Relaxed point defects in CdZn4Te4S (Imm2)

Each is one defect in a periodic cell, named by the atoms that it adds and removes. Nearby atoms may have rearranged, and its site needn't be the most stable one. Unless it was free, the lattice is the bulk crystal's, which may come from another functional.

One interstitial H atom (Cd5HS5Te20Zn20, charge +1), loosely relaxed in r2SCAN+rVV10:
51
Lattice="-8.5519 0 6.0392 2.138 10.5951 3.0196 -4.276 0 -12.0785" pbc="T T T"
Te -4.289 2.194 -10.229
Zn -6.458 1.919 -8.749
Te -6.429 4.113 -7.267
Te -2.167 8.377 -7.221
Zn -8.549 4.279 -5.73
Zn -4.301 4.282 -5.746
Zn -4.321 8.637 -5.719
S -8.4 10.586 -4.519
S -4.234 10.577 -4.47
Te -4.301 6.427 -4.253
Te -8.581 2.126 -4.233
Te -4.31 2.128 -4.234
Te -8.55 6.417 -4.23
Cd -6.296 10.574 -3.004
Cd -2.12 10.578 -3.012
Zn -2.156 2.061 -2.754
Zn -10.692 1.98 -2.67
Zn -6.452 1.965 -2.72
Zn -10.678 6.242 -2.729
Zn -6.419 6.269 -2.707
Zn -2.169 6.263 -2.741
Cd -9.928 10.587 -2.596
Te -10.681 4.143 -1.172
Te -6.428 4.13 -1.204
Te -2.155 4.153 -1.19
Te -6.464 8.426 -1.215
Te -2.217 8.416 -1.238
Zn -0.072 8.491 0.225
Zn -8.539 4.289 0.344
Zn -4.303 4.305 0.314
Zn 0.013 4.314 0.276
Zn -8.575 8.594 0.347
Zn -4.339 8.617 0.298
S -0.366 10.564 1.418
S -4.408 10.585 1.537
S -8.588 10.581 1.56
Te -8.552 2.111 1.827
Te -4.289 2.133 1.793
Te -8.548 6.427 1.843
Te -4.291 6.445 1.809
Te -0.009 6.416 1.824
H 0.568 10.471 2.421
Cd -6.496 10.577 3.018
Cd -2.428 10.563 3.083
Zn -6.406 1.995 3.327
Zn -2.16 6.257 3.32
Zn -6.406 6.309 3.351
Te -6.405 4.153 4.829
Te -2.159 8.41 4.827
Te -6.431 8.46 4.858
Zn -4.282 8.584 6.356

One interstitial H atom (Cd5HS5Te20Zn20, charge -1), loosely relaxed in r2SCAN+rVV10:
51
Lattice="-8.5519 0 6.0392 2.138 10.5951 3.0196 -4.276 0 -12.0785" pbc="T T T"
Te -4.309 1.996 -10.383
Zn -6.409 1.945 -8.806
S -10.61 0.024 -7.53
S -6.411 0.011 -7.486
Te -6.456 4.139 -7.284
Te -2.173 4.097 -7.26
Te -2.147 8.377 -7.142
Cd -8.537 0.007 -6.06
Zn -4.322 4.339 -5.757
Zn -8.581 4.313 -5.729
Zn -4.304 8.636 -5.7
Te -4.344 2.166 -4.295
Te -8.595 2.147 -4.239
Te -4.307 6.448 -4.201
Te -8.595 6.461 -4.24
Cd -2.17 10.498 -2.978
Zn -10.776 1.933 -2.762
Zn -2.23 2.017 -2.758
Zn -6.448 1.974 -2.734
Zn -10.738 6.269 -2.688
Zn -6.468 6.299 -2.717
Zn -2.167 6.408 -2.648
S -10.747 -0.001 -1.455
S -6.488 0.001 -1.5
S -2.321 0.158 -1.428
Te -2.167 4.188 -1.253
Te -6.455 4.147 -1.212
Te -6.418 8.46 -1.22
Te -1.973 8.474 -1.091
Cd -8.606 0.025 -0.06
Cd -4.404 0.014 -0.018
Zn -4.214 8.643 0.215
Zn -0.051 4.215 0.303
Zn -8.599 4.267 0.319
Zn -4.284 4.315 0.28
Zn -8.539 8.62 0.337
Zn 0.608 8.701 0.765
Te -8.584 2.116 1.823
Te -4.302 2.166 1.789
Te -0.041 6.342 1.818
Te -8.585 6.416 1.811
Te -4.295 6.458 1.772
Zn -6.418 1.981 3.322
Zn -6.429 6.259 3.279
Zn -2.182 6.295 3.315
Te -6.374 8.451 4.698
Te -6.446 4.152 4.828
Te -2.124 8.456 4.804
Zn -4.292 8.658 6.298
H -6.577 8.755 7.767
Cd -6.436 10.328 8.91

One interstitial H atom (Cd10HS10Te40Zn40, atomic moments summing to 0.5 μB), relaxed in r2SCAN+rVV10:
101
Lattice="2.138 -10.5951 9.0589 8.5519 0 -12.0785 6.4139 10.5951 9.0589" pbc="T T T"
S 6.42 0.001 -7.501
S 10.696 0.002 -7.471
Te 10.692 4.152 -7.238
Cd 8.548 -0.002 -6.062
Cd 4.31 0.004 -6.044
Zn 8.515 -4.358 -5.775
Te 8.466 -2.19 -4.31
Te 8.463 2.186 -4.312
Te 8.575 -6.439 -4.194
Te 12.845 6.426 -4.19
Zn 10.597 -2.045 -2.824
Zn 10.594 2.041 -2.832
Zn 10.7 -6.274 -2.67
Zn 6.373 -1.959 -2.73
Zn 6.381 1.965 -2.722
Zn 10.687 6.276 -2.7
S 10.18 0 -1.755
S 6.301 0.001 -1.471
S 2.104 0.003 -1.443
Te 10.691 -8.451 -1.197
Te 6.393 -4.132 -1.213
Te 10.689 -4.114 -1.186
Te 6.405 4.139 -1.202
Te 10.674 4.116 -1.206
Te 14.978 8.45 -1.197
H 11.484 -0.001 -0.925
Cd 4.208 0.002 0.013
Cd 8.35 0.002 0.049
Cd 13.149 0.004 0.089
Zn 8.541 -8.633 0.299
Zn 4.27 -4.3 0.329
Zn 8.527 -4.289 0.299
Zn 12.835 -4.281 0.335
Zn 8.54 4.3 0.315
Zn 12.823 4.263 0.306
Zn 12.831 8.633 0.303
Te 4.274 -6.454 1.813
Te 8.52 -6.429 1.787
Te 4.275 -2.139 1.829
Te 8.55 -2.145 1.829
Te 4.271 2.143 1.828
Te 8.542 2.149 1.829
Te 8.539 6.446 1.812
Te 12.796 6.426 1.776
Te 12.86 -2.161 1.874
Te 12.86 2.165 1.879
Zn 6.402 -6.283 3.339
Zn 10.66 -6.244 3.286
Zn 6.413 -1.96 3.349
Zn 10.701 -1.947 3.336
Zn 10.692 1.949 3.33
Zn 2.131 1.963 3.345
Zn 6.404 1.959 3.347
Zn 6.411 6.284 3.347
Zn 10.678 6.284 3.323
Zn 2.14 -1.962 3.351
Zn 14.979 -1.981 3.372
Zn 14.987 1.965 3.377
S 6.409 0 4.61
S 10.681 0.002 4.605
S 14.965 -0.009 4.614
Te 6.386 -8.448 4.828
Te 6.397 -4.145 4.848
Te 10.684 -4.142 4.837
Te 10.694 4.146 4.829
Te 10.66 8.448 4.815
Te 2.14 -4.15 4.852
Te 6.41 4.143 4.85
Cd 4.273 0.005 6.045
Cd 8.548 -0.001 6.039
Cd 12.82 -0.003 6.028
Cd 17.09 -0.002 6.05
Zn 4.267 -8.621 6.37
Zn 4.27 -4.284 6.389
Zn 8.544 -4.312 6.352
Zn 4.274 4.288 6.377
Zn 8.564 4.308 6.353
Zn 12.832 4.306 6.357
Zn 8.546 8.632 6.364
Te 8.556 -2.151 7.839
Te 12.832 -2.15 7.842
Te 8.56 2.148 7.839
Te 12.825 2.142 7.839
Te 4.28 -6.439 7.878
Te 4.276 -2.115 7.887
Te 4.279 2.122 7.888
Te 8.554 6.449 7.865
Zn 6.416 -6.289 9.393
Zn 6.442 -1.956 9.387
Zn 10.697 -1.968 9.356
Zn 6.449 1.956 9.388
Zn 10.691 1.959 9.36
Zn 6.43 6.275 9.399
S 6.625 -0.001 10.624
S 10.76 -0.005 10.611
Te 6.414 -4.139 10.886
Te 6.428 4.131 10.894
Cd 8.697 -0.004 12.111
Zn 8.567 4.299 12.409
Te 8.553 -2.153 13.909
Te 8.556 2.143 13.911
